Relaxed crystal structures

Sm3Ir4Si4 (Immm), relaxed in r2SCAN:
{"group": "Immm", "cell": {"a": 4.102, "b": 4.094, "c": 24.359}, "sites": [["Sm", "2a", 0, 0, 0], ["Sm", "4j", 0.5, 0, 0.3553], ["Ir", "4i", 0, 0, 0.2495], ["Ir", "4j", 0.5, 0, 0.0991], ["Si", "4i", 0, 0, 0.4511], ["Si", "4j", 0.5, 0, 0.1976]]}

NiIrSi (F-43m), relaxed in OFR2:
{"group": "F-43m", "cell": {"a": 5.434}, "sites": [["Ni", "4a", 0, 0, 0], ["Ir", "4b", 0.5, 0.5, 0.5], ["Si", "4c", 0.25, 0.25, 0.25]]}

NiIrSi (Pnma), relaxed in OFR2:
{"group": "Pnma", "cell": {"a": 5.543, "b": 3.718, "c": 7.002}, "sites": [["Ir", "4c", 0.0364, 0.25, 0.1845], ["Ni", "4c", 0.148, 0.25, 0.5603], ["Si", "4c", 0.7467, 0.25, 0.6231]]}

NiIr3Si2 (P21/m), relaxed in r2SCAN:
{"group": "P2_1/m", "cell": {"a": 5.434, "b": 3.881, "c": 7.296, "beta": 90.54}, "sites": [["Ir", "2e", 0.0229, 0.25, 0.2132], ["Ir", "2e", 0.5189, 0.25, 0.3257], ["Ni", "2e", 0.159, 0.25, 0.572], ["Ir", "2e", 0.664, 0.25, 0.9307], ["Si", "2e", 0.7476, 0.25, 0.608], ["Si", "2e", 0.2195, 0.25, 0.89]]}
